Relaxed structures from a DFT study of Cl substituting for Ni at the coincidence interface of NiAl(110) with Ru(0001)

They can include metastable forms and reference structures, such as a clean host or a free molecule. Learned potentials proposed many of the starting structures, and made any amorphous part.

A periodic cell (Al56ClNi55Ru60), relaxed in r2SCAN with the first 31 atoms held:
172
Lattice="0 8.0993 0 -11.4542 -4.0497 0 -1.27 0 22.9982" pbc="T T T"
Ru -9.828 -2.694 18.972
Ru -12.131 -1.323 18.952
Ru -7.493 -1.332 18.971
Ru -9.79 0.001 18.965
Ru -5.289 0.001 19.039
Ru -12.131 1.324 18.952
Ru -7.493 1.334 18.971
Ru -2.93 1.272 18.964
Ru -9.828 2.695 18.972
Ru -5.188 2.766 18.962
Ru -12.036 4.05 19.011
Ru -7.566 4.05 18.987
Ru -5.188 5.334 18.962
Ru -2.93 6.829 18.964
Ru -2.924 4.05 19.089
Al -11.429 -2.161 21.174
Al -8.602 -2.043 21.175
Ni -7.287 0.001 21.225
Ni -4.118 0.001 21.246
Ni -1.669 0.001 21.24
Al -5.777 1.871 21.181
Al -8.602 2.044 21.175
Al -11.429 2.162 21.174
Al -2.874 2.252 21.186
Ni -9.928 4.05 21.223
Ni -4.55 4.05 21.21
Ni -1.196 4.05 21.193
Al -2.874 5.849 21.186
Al -5.777 6.229 21.181
Ni -10.062 0.001 21.402
Ni -7.091 4.05 21.38
Ni -8.8 -2.046 0.23
Ni -5.918 -2.004 0.233
Al -4.474 0.001 0.216
Ni -8.798 2.049 0.23
Ni -5.919 2.007 0.233
Ni -3.062 2.039 0.202
Ni -0.208 2.036 0.201
Al -10.254 4.05 0.193
Al -1.635 4.05 0.212
Ni -3.06 6.064 0.202
Ni -0.21 6.067 0.202
Al -10.238 0.003 0.294
Al -7.356 0 0.277
Al -1.644 0.003 0.299
Al -7.347 4.052 0.254
Al -4.481 4.052 0.309
Ni -8.83 4.052 2.233
Al -10.259 -2.027 2.252
Al -7.387 -2.023 2.26
Ni -8.823 0.002 2.279
Ni -5.936 0.002 2.26
Ni -3.098 0.002 2.282
Ni -0.232 0.002 2.264
Al -10.259 2.03 2.253
Al -7.387 2.026 2.261
Al -4.514 2.022 2.268
Al -1.664 2.027 2.259
Ni -5.953 4.051 2.277
Ni -3.074 4.051 2.271
Ni -0.246 4.052 2.269
Al -4.513 6.08 2.267
Al -1.664 6.076 2.26
Ni -8.851 -2.02 4.281
Ni -5.985 -2.027 4.284
Al -10.285 0.001 4.283
Al -7.412 0.001 4.277
Al -4.545 0.001 4.306
Al -1.696 0 4.299
Ni -8.851 2.022 4.28
Ni -5.986 2.028 4.285
Ni -3.114 2.035 4.308
Ni -0.251 2.022 4.283
Al -10.272 4.051 4.263
Al -7.426 4.05 4.273
Al -4.547 4.05 4.282
Al -1.677 4.051 4.286
Ni -3.114 6.065 4.308
Ni -0.251 6.08 4.283
Al -10.308 -2.026 6.327
Al -7.452 -2.023 6.311
Ni -11.731 0 6.304
Ni -8.88 0 6.29
Ni -6.039 0 6.301
Al -10.308 2.027 6.328
Al -7.452 2.023 6.311
Al -4.582 2.026 6.311
Al -1.692 2.027 6.318
Ni -3.127 4.049 6.289
Ni -11.695 4.05 6.266
Ni -8.895 4.05 6.285
Ni -6.018 4.05 6.28
Al -4.582 6.073 6.31
Al -1.692 6.073 6.317
Ni -3.151 0 6.38
Al -1.678 -0.001 8.242
Al -7.493 4.05 8.249
Al -10.324 0 8.277
Al -7.51 0 8.325
Al -4.647 0.002 8.303
Ni -3.149 2.12 8.305
Al -4.627 4.049 8.291
Ni -3.149 5.979 8.303
Ni -11.783 -2.045 8.431
Ni -8.91 -2.046 8.374
Ni -11.781 2.044 8.433
Ni -8.911 2.046 8.373
Ni -6.031 1.987 8.357
Al -10.333 4.05 8.36
Al -1.69 4.05 8.359
Ni -6.028 6.112 8.357
Ni -6.16 4.05 10.151
Ni -9.008 0 10.286
Ni -6.155 0.001 10.323
Al -10.314 -2.262 10.421
Al -7.477 -1.929 10.417
Ni -11.4 0.002 10.395
Cl -3.216 -0.007 10.413
Ni -0.573 0.002 10.393
Al -7.478 1.931 10.417
Al -4.742 2.099 10.429
Al -10.313 2.264 10.421
Ni -8.703 4.051 10.375
Ni -3.369 4.05 10.357
Al -4.743 5.999 10.432
Al -1.671 2.354 10.475
Al -1.672 5.747 10.472
Ru -10.469 4.052 12.527
Ru -1.36 4.054 12.549
Ru -10.503 -1.267 12.642
Ru -5.906 -1.328 12.603
Ru -8.123 0.003 12.58
Ru -10.503 1.273 12.643
Ru -5.908 1.334 12.603
Ru -3.578 2.696 12.633
Ru -8.238 2.751 12.643
Ru -5.879 4.054 12.601
Ru -8.239 5.355 12.643
Ru -3.578 5.405 12.635
Ru -3.61 0.003 12.719
Ru -1.287 1.316 12.688
Ru -1.287 6.786 12.686
Ru -9.768 -2.694 14.735
Ru -12.05 -1.339 14.735
Ru -7.466 -1.349 14.739
Ru -9.721 0.003 14.744
Ru -5.2 0.004 14.736
Ru -12.05 1.343 14.736
Ru -7.466 1.353 14.742
Ru -9.769 2.697 14.735
Ru -5.169 2.709 14.72
Ru -7.452 4.054 14.71
Ru -5.168 5.396 14.723
Ru -2.871 1.363 14.754
Ru -12.036 4.049 14.808
Ru -2.897 4.05 14.772
Ru -2.872 6.741 14.751
Ru -3.69 -0.001 16.841
Ru -10.51 4.051 16.846
Ru -1.375 4.052 16.821
Ru -5.945 -1.357 16.861
Ru -10.536 -1.339 16.876
Ru -8.232 0 16.875
Ru -10.536 1.339 16.88
Ru -1.367 1.346 16.896
Ru -5.943 1.358 16.861
Ru -8.245 2.703 16.863
Ru -3.654 2.7 16.881
Ru -5.971 4.05 16.882
Ru -8.245 5.396 16.866
Ru -3.653 5.401 16.882
Ru -1.368 6.754 16.895

A periodic cell (Al56ClNi55Ru60), relaxed in r2SCAN with the first 31 atoms held:
172
Lattice="0 8.0993 0 -11.4542 -4.0497 0 -1.27 0 22.9982" pbc="T T T"
Ru -9.828 -2.694 18.972
Ru -12.131 -1.323 18.952
Ru -7.493 -1.332 18.971
Ru -9.79 0.001 18.965
Ru -5.289 0.001 19.039
Ru -12.131 1.324 18.952
Ru -7.493 1.334 18.971
Ru -2.93 1.272 18.964
Ru -9.828 2.695 18.972
Ru -5.188 2.766 18.962
Ru -12.036 4.05 19.011
Ru -7.566 4.05 18.987
Ru -5.188 5.334 18.962
Ru -2.93 6.829 18.964
Ru -2.924 4.05 19.089
Al -11.429 -2.161 21.174
Al -8.602 -2.043 21.175
Ni -7.287 0.001 21.225
Ni -4.118 0.001 21.246
Ni -1.669 0.001 21.24
Al -5.777 1.871 21.181
Al -8.602 2.044 21.175
Al -11.429 2.162 21.174
Al -2.874 2.252 21.186
Ni -9.928 4.05 21.223
Ni -4.55 4.05 21.21
Ni -1.196 4.05 21.193
Al -2.874 5.849 21.186
Al -5.777 6.229 21.181
Ni -10.062 0.001 21.402
Ni -7.091 4.05 21.38
Ni -8.748 -2.048 0.23
Ni -5.87 -2.004 0.235
Al -4.425 0.002 0.212
Ni -5.87 2.008 0.235
Ni -3.009 2.037 0.203
Ni -0.152 2.039 0.2
Ni -8.747 2.052 0.23
Al -10.201 4.05 0.195
Al -1.576 4.05 0.212
Ni -3.006 6.067 0.204
Ni -0.154 6.065 0.199
Al -10.182 0.003 0.3
Al -7.312 0.002 0.276
Al -1.585 0.003 0.297
Al -7.298 4.052 0.256
Al -4.429 4.052 0.306
Ni -8.732 4.052 2.233
Ni -11.574 -4.047 2.262
Al -10.154 -2.026 2.262
Al -7.291 -2.022 2.269
Ni -8.723 0.002 2.293
Ni -5.848 0.002 2.254
Ni -2.996 0.003 2.271
Al -10.154 2.03 2.262
Al -7.291 2.026 2.269
Al -4.416 2.024 2.259
Al -1.557 2.028 2.251
Ni -5.858 4.052 2.279
Ni -2.972 4.052 2.269
Ni -0.134 4.052 2.275
Al -4.415 6.08 2.259
Al -1.557 6.076 2.252
Ni -11.565 -2.023 4.285
Ni -8.703 -2.031 4.304
Al -10.124 0.001 4.306
Al -7.268 0 4.303
Al -4.4 0.001 4.278
Al -1.534 0.001 4.28
Ni -11.565 2.024 4.285
Ni -8.703 2.032 4.303
Ni -5.83 2.028 4.284
Ni -2.963 2.025 4.287
Al -10.135 4.05 4.274
Al -7.272 4.051 4.275
Al -4.394 4.051 4.28
Al -1.539 4.05 4.277
Ni -5.829 6.072 4.282
Ni -2.963 6.077 4.286
Al -10.129 -2.028 6.318
Al -7.239 -2.026 6.305
Ni -11.577 0 6.279
Ni -5.78 -0.001 6.296
Ni -2.943 -0.001 6.292
Al -10.129 2.027 6.317
Al -7.239 2.025 6.306
Al -4.37 2.022 6.313
Al -1.513 2.026 6.331
Ni -11.544 4.05 6.299
Ni -8.695 4.048 6.283
Ni -5.805 4.049 6.283
Ni -2.927 4.049 6.289
Al -4.371 6.076 6.313
Al -1.513 6.073 6.33
Ni -8.674 -0.001 6.386
Ni -8.674 -2.121 8.297
Al -10.143 0.001 8.259
Al -7.172 -0.001 8.291
Al -4.316 -0.001 8.333
Al -1.502 -0.001 8.279
Ni -8.675 2.12 8.298
Al -7.201 4.048 8.287
Al -4.333 4.048 8.251
Ni -11.503 -2.001 8.428
Ni -11.504 2 8.428
Ni -5.797 1.988 8.356
Ni -2.919 2.041 8.377
Al -10.14 4.049 8.355
Al -1.501 4.049 8.364
Ni -5.797 6.109 8.357
Ni -2.921 6.055 8.375
Ni -5.671 4.045 10.153
Ni -5.693 -0.001 10.326
Ni -2.801 -0.001 10.311
Ni -8.493 4.049 10.338
Al -7.102 -2.111 10.425
Ni -11.31 -0.001 10.385
Cl -8.588 -0.013 10.4
Al -4.362 1.921 10.414
Al -7.106 2.105 10.422
Al -1.517 2.258 10.42
Ni -11.866 4.049 10.392
Ni -3.141 4.049 10.388
Al -1.519 5.841 10.42
Al -4.362 6.175 10.414
Al -10.156 -2.335 10.472
Al -10.154 2.332 10.468
Ru -1.432 4.054 12.534
Ru -5.983 -1.339 12.604
Ru -3.763 0.006 12.6
Ru -5.986 1.344 12.605
Ru -1.419 1.281 12.648
Ru -8.313 2.714 12.622
Ru -3.668 2.73 12.65
Ru -10.541 4.05 12.571
Ru -6.021 4.057 12.592
Ru -8.315 5.39 12.625
Ru -1.419 6.825 12.646
Ru -10.624 -1.287 12.669
Ru -8.29 0.003 12.712
Ru -10.623 1.293 12.668
Ru -3.668 5.376 12.652
Ru -9.823 -2.69 14.75
Ru -12.128 -1.352 14.74
Ru -7.517 -1.361 14.743
Ru -2.957 1.342 14.724
Ru -12.128 1.357 14.741
Ru -7.517 1.367 14.745
Ru -9.824 2.695 14.749
Ru -5.24 2.717 14.717
Ru -7.532 4.052 14.718
Ru -5.24 5.388 14.721
Ru -2.958 6.762 14.722
Ru -9.829 0.002 14.759
Ru -5.257 0.003 14.755
Ru -12.089 4.052 14.78
Ru -2.945 4.051 14.782
Ru -3.724 0.001 16.839
Ru -1.413 4.051 16.826
Ru -5.978 -1.358 16.862
Ru -10.574 -1.341 16.883
Ru -8.267 -0.001 16.875
Ru -10.575 1.342 16.883
Ru -1.405 1.342 16.886
Ru -5.975 1.36 16.863
Ru -8.278 2.703 16.867
Ru -3.687 2.698 16.876
Ru -10.553 4.05 16.85
Ru -6.006 4.049 16.88
Ru -8.278 5.396 16.868
Ru -3.685 5.404 16.877
Ru -1.406 6.76 16.884

A periodic cell (Al56ClNi55Ru60), relaxed in r2SCAN with the first 31 atoms held:
172
Lattice="0 8.0993 0 -11.4542 -4.0497 0 -1.27 0 22.9982" pbc="T T T"
Ru -9.828 -2.694 18.972
Ru -12.131 -1.323 18.952
Ru -7.493 -1.332 18.971
Ru -9.79 0.001 18.965
Ru -5.289 0.001 19.039
Ru -12.131 1.324 18.952
Ru -7.493 1.334 18.971
Ru -2.93 1.272 18.964
Ru -9.828 2.695 18.972
Ru -5.188 2.766 18.962
Ru -12.036 4.05 19.011
Ru -7.566 4.05 18.987
Ru -5.188 5.334 18.962
Ru -2.93 6.829 18.964
Ru -2.924 4.05 19.089
Al -11.429 -2.161 21.174
Al -8.602 -2.043 21.175
Ni -7.287 0.001 21.225
Ni -4.118 0.001 21.246
Ni -1.669 0.001 21.24
Al -5.777 1.871 21.181
Al -8.602 2.044 21.175
Al -11.429 2.162 21.174
Al -2.874 2.252 21.186
Ni -9.928 4.05 21.223
Ni -4.55 4.05 21.21
Ni -1.196 4.05 21.193
Al -2.874 5.849 21.186
Al -5.777 6.229 21.181
Ni -10.062 0.001 21.402
Ni -7.091 4.05 21.38
Ni -8.794 -2.044 0.231
Ni -5.914 -2.004 0.23
Al -4.47 0.001 0.21
Ni -8.793 2.048 0.231
Ni -5.914 2.008 0.231
Ni -3.055 2.036 0.202
Ni -0.2 2.037 0.2
Al -10.246 4.05 0.194
Al -1.629 4.05 0.212
Ni -3.053 6.067 0.202
Ni -0.201 6.066 0.201
Al -10.233 0.003 0.294
Al -7.353 0.001 0.273
Al -1.632 0.003 0.295
Al -7.343 4.052 0.255
Al -4.474 4.052 0.309
Ni -5.931 0.002 2.247
Ni -8.821 4.052 2.239
Al -10.249 -2.027 2.257
Al -7.376 -2.024 2.259
Ni -8.815 0.002 2.275
Ni -3.084 0.002 2.266
Ni -0.211 0.002 2.261
Al -10.248 2.031 2.256
Al -7.376 2.028 2.259
Al -4.506 2.024 2.259
Al -1.646 2.029 2.254
Ni -5.944 4.052 2.279
Ni -3.062 4.052 2.277
Ni -0.231 4.053 2.267
Al -4.505 6.079 2.258
Al -1.647 6.075 2.255
Ni -8.83 -2.017 4.277
Al -10.273 0.001 4.287
Al -7.388 0.002 4.273
Al -4.538 0.001 4.276
Al -1.668 0.001 4.277
Ni -8.831 2.02 4.276
Ni -5.969 2.032 4.282
Ni -3.098 2.027 4.279
Ni -0.237 2.017 4.29
Al -10.254 4.052 4.279
Al -7.411 4.051 4.278
Al -4.527 4.051 4.284
Al -1.663 4.051 4.293
Ni -5.969 6.07 4.28
Ni -3.098 6.076 4.28
Ni -0.236 6.085 4.291
Al -10.277 -2.026 6.315
Al -7.428 -2.021 6.314
Ni -11.721 0.001 6.327
Ni -8.839 0.002 6.268
Ni -5.988 0.001 6.303
Ni -3.131 0.001 6.276
Al -10.277 2.028 6.315
Al -7.428 2.024 6.313
Al -4.555 2.027 6.298
Al -1.688 2.026 6.308
Ni -11.706 4.051 6.306
Ni -8.855 4.051 6.308
Ni -5.995 4.051 6.285
Ni -3.113 4.051 6.308
Al -4.555 6.075 6.298
Al -1.688 6.075 6.308
Al -10.3 0.001 8.257
Al -7.424 0.002 8.31
Al -4.575 0.002 8.303
Al -1.723 0 8.266
Ni -6.002 2.016 8.335
Ni -3.141 2.051 8.335
Al -10.295 4.053 8.322
Al -7.443 4.052 8.275
Al -4.568 4.05 8.283
Ni -3.144 6.05 8.334
Ni -6 6.087 8.335
Ni -11.739 -2.071 8.366
Ni -8.903 -2.023 8.403
Ni -8.902 2.028 8.4
Ni -11.736 2.073 8.366
Al -1.708 4.053 8.35
Ni -8.867 0.005 10.186
Ni -3.142 0.003 10.191
Ni -6.006 4.052 10.161
Ni -5.965 0.003 10.348
Al -10.234 -2.398 10.43
Al -7.388 -1.92 10.422
Ni -0.588 0.004 10.394
Al -7.388 1.926 10.424
Al -4.631 2 10.41
Al -1.865 2.116 10.383
Al -10.235 2.403 10.43
Ni -8.546 4.051 10.41
Ni -3.307 4.052 10.371
Al -1.862 5.987 10.38
Al -4.63 6.105 10.411
Cl -11.197 0 10.879
Ru -10.467 4.052 12.519
Ru -1.415 4.055 12.53
Ru -5.919 -1.343 12.624
Ru -8.132 0.003 12.579
Ru -3.668 0.004 12.602
Ru -5.92 1.35 12.626
Ru -1.308 1.308 12.643
Ru -3.603 2.701 12.632
Ru -5.903 4.055 12.623
Ru -3.604 5.405 12.636
Ru -1.309 6.798 12.64
Ru -10.48 -1.332 12.701
Ru -10.477 1.337 12.7
Ru -8.226 2.747 12.658
Ru -8.226 5.361 12.656
Ru -12.062 -1.35 14.738
Ru -7.473 -1.349 14.747
Ru -5.195 0.003 14.735
Ru -2.885 1.34 14.712
Ru -12.061 1.356 14.736
Ru -7.473 1.353 14.748
Ru -5.174 2.71 14.727
Ru -7.461 4.053 14.732
Ru -5.173 5.395 14.731
Ru -2.886 6.764 14.711
Ru -9.768 -2.7 14.755
Ru -9.733 0.002 14.773
Ru -9.769 2.704 14.755
Ru -12.041 4.051 14.789
Ru -2.898 4.051 14.756
Ru -3.689 0.002 16.833
Ru -1.383 4.052 16.815
Ru -5.944 -1.354 16.86
Ru -10.541 -1.34 16.89
Ru -8.232 0 16.882
Ru -10.541 1.341 16.891
Ru -1.376 1.343 16.889
Ru -5.943 1.356 16.86
Ru -8.246 2.703 16.873
Ru -3.652 2.699 16.878
Ru -5.972 4.05 16.884
Ru -10.52 4.052 16.856
Ru -8.246 5.398 16.874
Ru -3.651 5.403 16.878
Ru -1.375 6.759 16.889

A periodic cell (Al56ClNi55Ru60), relaxed in r2SCAN with the first 31 atoms held:
172
Lattice="0 8.0993 0 -11.4542 -4.0497 0 -1.27 0 22.9982" pbc="T T T"
Ru -9.828 -2.694 18.972
Ru -12.131 -1.323 18.952
Ru -7.493 -1.332 18.971
Ru -9.79 0.001 18.965
Ru -5.289 0.001 19.039
Ru -12.131 1.324 18.952
Ru -7.493 1.334 18.971
Ru -2.93 1.272 18.964
Ru -9.828 2.695 18.972
Ru -5.188 2.766 18.962
Ru -12.036 4.05 19.011
Ru -7.566 4.05 18.987
Ru -5.188 5.334 18.962
Ru -2.93 6.829 18.964
Ru -2.924 4.05 19.089
Al -11.429 -2.161 21.174
Al -8.602 -2.043 21.175
Ni -7.287 0.001 21.225
Ni -4.118 0.001 21.246
Ni -1.669 0.001 21.24
Al -5.777 1.871 21.181
Al -8.602 2.044 21.175
Al -11.429 2.162 21.174
Al -2.874 2.252 21.186
Ni -9.928 4.05 21.223
Ni -4.55 4.05 21.21
Ni -1.196 4.05 21.193
Al -2.874 5.849 21.186
Al -5.777 6.229 21.181
Ni -10.062 0.001 21.402
Ni -7.091 4.05 21.38
Ni -8.761 -2.048 0.23
Ni -5.88 -2.006 0.232
Al -4.435 0 0.21
Ni -8.76 2.048 0.23
Ni -5.881 2.006 0.233
Ni -3.021 2.033 0.202
Ni -0.169 2.035 0.2
Al -10.213 4.049 0.195
Al -1.595 4.049 0.212
Ni -3.02 6.066 0.204
Ni -0.169 6.064 0.199
Al -10.201 0 0.295
Al -7.321 -0.001 0.272
Al -1.598 0 0.296
Al -4.441 4.05 0.308
Al -7.31 4.05 0.256
Ni -5.864 -0.001 2.246
Ni -8.757 4.048 2.239
Al -10.186 -2.031 2.257
Al -7.311 -2.027 2.26
Ni -8.75 -0.001 2.275
Ni -3.018 -0.002 2.269
Ni -0.15 -0.001 2.261
Al -10.186 2.028 2.257
Al -7.311 2.024 2.261
Al -4.44 2.021 2.259
Al -1.584 2.025 2.256
Ni -5.879 4.048 2.28
Ni -2.998 4.048 2.276
Ni -0.17 4.048 2.27
Al -4.44 6.075 2.258
Al -1.584 6.071 2.256
Ni -11.602 -2.023 4.291
Ni -8.738 -2.026 4.274
Al -10.171 -0.004 4.282
Al -7.294 -0.003 4.272
Al -4.444 -0.004 4.279
Al -1.566 -0.004 4.285
Ni -11.601 2.014 4.291
Ni -8.738 2.018 4.274
Ni -5.865 2.027 4.283
Ni -3.006 2.017 4.286
Al -10.17 4.046 4.281
Al -7.313 4.046 4.279
Al -4.43 4.046 4.286
Al -1.579 4.045 4.293
Ni -5.866 6.066 4.282
Ni -3.005 6.075 4.285
Al -10.16 -2.032 6.307
Al -7.295 -2.033 6.295
Ni -11.594 -0.006 6.311
Ni -8.715 -0.006 6.279
Ni -5.862 -0.006 6.305
Ni -3.004 -0.006 6.272
Al -10.159 2.02 6.307
Al -7.294 2.02 6.296
Al -4.42 2.015 6.32
Al -1.569 2.02 6.32
Ni -11.581 4.043 6.321
Ni -8.739 4.043 6.301
Ni -5.855 4.043 6.289
Ni -2.996 4.044 6.317
Al -4.421 6.071 6.318
Al -1.57 6.067 6.319
Ni -8.717 -2.053 8.334
Al -10.134 -0.008 8.266
Al -7.286 -0.009 8.306
Al -4.436 -0.008 8.313
Al -1.549 -0.009 8.269
Ni -8.717 2.037 8.332
Ni -5.862 2.004 8.336
Al -10.152 4.043 8.347
Al -7.3 4.042 8.275
Al -4.42 4.039 8.289
Al -1.563 4.043 8.321
Ni -5.861 6.077 8.334
Ni -11.579 -1.985 8.369
Ni -11.578 1.97 8.371
Ni -2.954 2.016 8.409
Ni -2.96 6.063 8.404
Ni -8.735 -0.009 10.2
Ni -3.007 -0.023 10.193
Ni -5.89 4.033 10.159
Ni -5.909 -0.007 10.35
Al -10.012 -2.125 10.38
Al -7.247 -1.995 10.412
Ni -11.286 -0.002 10.384
Al -4.488 1.918 10.424
Al -7.252 1.976 10.415
Al -10.012 2.116 10.378
Al -1.636 2.41 10.431
Ni -8.57 4.044 10.365
Ni -3.348 4.042 10.441
Al -1.642 5.684 10.43
Al -4.499 6.156 10.423
Cl -0.693 0.008 10.918
Ru -10.442 4.051 12.442
Ru -1.42 4.054 12.527
Ru -10.587 -1.275 12.637
Ru -5.957 -1.345 12.628
Ru -8.211 0.007 12.603
Ru -3.743 0.01 12.598
Ru -10.585 1.283 12.639
Ru -5.957 1.353 12.629
Ru -8.272 2.722 12.634
Ru -5.972 4.059 12.621
Ru -8.272 5.387 12.634
Ru -1.41 1.355 12.69
Ru -3.663 2.718 12.666
Ru -3.663 5.387 12.669
Ru -1.412 6.754 12.684
Ru -9.815 -2.7 14.724
Ru -12.099 -1.348 14.735
Ru -7.513 -1.347 14.735
Ru -9.777 0.003 14.724
Ru -2.941 1.346 14.743
Ru -12.101 1.354 14.732
Ru -7.511 1.355 14.739
Ru -9.816 2.705 14.726
Ru -5.222 2.716 14.734
Ru -7.515 4.055 14.721
Ru -5.22 5.391 14.738
Ru -2.94 6.761 14.741
Ru -5.239 0.004 14.756
Ru -12.078 4.051 14.81
Ru -2.936 4.052 14.792
Ru -10.534 4.051 16.845
Ru -1.395 4.052 16.821
Ru -5.973 -1.355 16.861
Ru -10.56 -1.339 16.88
Ru -8.263 0 16.875
Ru -3.718 0.001 16.851
Ru -10.561 1.341 16.881
Ru -1.394 1.345 16.894
Ru -5.971 1.358 16.861
Ru -8.274 2.704 16.861
Ru -3.678 2.697 16.883
Ru -6.001 4.051 16.884
Ru -8.273 5.399 16.863
Ru -3.677 5.406 16.884
Ru -1.394 6.756 16.893

A periodic cell (Al56ClNi55Ru60), relaxed in r2SCAN with the first 31 atoms held:
172
Lattice="0 8.0993 0 -11.4542 -4.0497 0 -1.27 0 22.9982" pbc="T T T"
Ru -9.828 -2.694 18.972
Ru -12.131 -1.323 18.952
Ru -7.493 -1.332 18.971
Ru -9.79 0.001 18.965
Ru -5.289 0.001 19.039
Ru -12.131 1.324 18.952
Ru -7.493 1.334 18.971
Ru -2.93 1.272 18.964
Ru -9.828 2.695 18.972
Ru -5.188 2.766 18.962
Ru -12.036 4.05 19.011
Ru -7.566 4.05 18.987
Ru -5.188 5.334 18.962
Ru -2.93 6.829 18.964
Ru -2.924 4.05 19.089
Al -11.429 -2.161 21.174
Al -8.602 -2.043 21.175
Ni -7.287 0.001 21.225
Ni -4.118 0.001 21.246
Ni -1.669 0.001 21.24
Al -5.777 1.871 21.181
Al -8.602 2.044 21.175
Al -11.429 2.162 21.174
Al -2.874 2.252 21.186
Ni -9.928 4.05 21.223
Ni -4.55 4.05 21.21
Ni -1.196 4.05 21.193
Al -2.874 5.849 21.186
Al -5.777 6.229 21.181
Ni -10.062 0.001 21.402
Ni -7.091 4.05 21.38
Ni -8.768 -2.046 0.227
Ni -5.887 -2.005 0.231
Al -4.444 0.001 0.21
Ni -8.767 2.049 0.227
Ni -5.889 2.008 0.232
Ni -3.029 2.036 0.2
Ni -0.175 2.038 0.199
Al -10.221 4.05 0.193
Al -1.603 4.051 0.21
Ni -3.029 6.067 0.202
Ni -0.177 6.064 0.199
Al -10.206 0.003 0.295
Al -7.326 0 0.273
Al -1.608 0.002 0.295
Al -7.317 4.052 0.253
Al -4.449 4.051 0.305
Ni -8.767 4.053 2.231
Al -10.195 -2.026 2.251
Al -7.325 -2.023 2.257
Ni -8.759 0.003 2.275
Ni -5.878 0.002 2.253
Ni -3.039 0.002 2.269
Ni -0.166 0.003 2.258
Al -10.196 2.031 2.251
Al -7.325 2.027 2.258
Al -4.454 2.024 2.261
Al -1.603 2.028 2.252
Ni -5.89 4.052 2.274
Ni -3.016 4.052 2.266
Ni -0.186 4.052 2.265
Al -4.454 6.08 2.261
Al -1.603 6.076 2.252
Ni -11.622 -2.022 4.272
Ni -8.753 -2.017 4.277
Al -10.194 0.002 4.273
Al -7.312 0.002 4.278
Al -4.465 0.002 4.289
Al -1.595 0.002 4.276
Ni -11.622 2.026 4.272
Ni -8.752 2.021 4.277
Ni -5.891 2.032 4.282
Ni -3.029 2.016 4.293
Al -10.182 4.052 4.261
Al -7.335 4.052 4.268
Al -4.447 4.052 4.282
Al -1.603 4.051 4.283
Ni -5.891 6.071 4.281
Ni -3.029 6.087 4.295
Al -10.189 -2.023 6.294
Al -7.313 -2.022 6.314
Ni -11.629 0.001 6.287
Ni -8.752 0.002 6.275
Ni -5.898 0.001 6.317
Ni -3.019 0.001 6.313
Al -10.189 2.026 6.293
Al -7.313 2.025 6.314
Al -4.46 2.022 6.316
Al -1.589 2.025 6.304
Ni -11.594 4.051 6.272
Ni -8.768 4.051 6.286
Ni -5.893 4.051 6.259
Ni -3.017 4.051 6.311
Al -4.46 6.08 6.316
Al -1.589 6.077 6.305
Al -7.352 4.052 8.247
Ni -11.618 -2.01 8.346
Ni -8.771 -2.033 8.326
Al -10.201 0.001 8.257
Al -7.368 0.002 8.293
Al -4.445 0.002 8.303
Al -1.54 0 8.266
Ni -11.615 2.011 8.347
Ni -8.771 2.036 8.326
Al -10.188 4.052 8.325
Al -4.46 4.051 8.262
Al -1.592 4.051 8.332
Ni -5.839 2.001 8.407
Ni -3.008 1.982 8.357
Ni -5.839 6.102 8.404
Ni -3.009 6.119 8.357
Ni -8.893 0.005 10.233
Ni -6.076 4.055 10.164
Ni -6.213 0.004 10.346
Ni -11.645 4.053 10.315
Al -10.133 -2.155 10.382
Al -7.351 -1.996 10.408
Ni -11.41 0.003 10.364
Ni -2.583 0 10.392
Al -7.35 2.005 10.409
Al -10.132 2.162 10.383
Al -1.537 2.245 10.376
Ni -8.668 4.053 10.35
Al -1.536 5.86 10.374
Al -4.433 1.531 10.468
Al -4.435 6.573 10.469
Cl -4.004 4.056 10.832
Ru -10.579 -1.278 12.633
Ru -5.967 -1.341 12.616
Ru -8.188 0.003 12.587
Ru -10.577 1.284 12.633
Ru -5.968 1.348 12.616
Ru -1.381 1.281 12.626
Ru -8.284 2.742 12.633
Ru -10.493 4.054 12.558
Ru -1.37 4.054 12.58
Ru -8.284 5.364 12.633
Ru -1.382 6.822 12.625
Ru -3.696 0.004 12.66
Ru -3.648 2.664 12.673
Ru -5.987 4.055 12.714
Ru -3.649 5.441 12.679
Ru -9.807 -2.69 14.735
Ru -12.1 -1.352 14.724
Ru -7.51 -1.346 14.741
Ru -9.771 0.003 14.718
Ru -12.099 1.356 14.725
Ru -7.509 1.352 14.742
Ru -9.808 2.695 14.734
Ru -7.509 4.054 14.727
Ru -2.919 6.765 14.75
Ru -5.24 0.004 14.753
Ru -2.92 1.341 14.75
Ru -5.204 2.701 14.759
Ru -12.062 4.051 14.766
Ru -2.922 4.051 14.789
Ru -5.206 5.406 14.762
Ru -10.537 4.051 16.841
Ru -1.39 4.052 16.825
Ru -5.97 -1.353 16.869
Ru -10.557 -1.338 16.872
Ru -8.259 -0.001 16.876
Ru -3.711 0.002 16.855
Ru -10.557 1.339 16.874
Ru -1.38 1.342 16.886
Ru -5.968 1.356 16.868
Ru -8.27 2.702 16.865
Ru -3.665 2.697 16.891
Ru -5.996 4.049 16.896
Ru -8.269 5.399 16.867
Ru -3.665 5.403 16.889
Ru -1.38 6.758 16.885
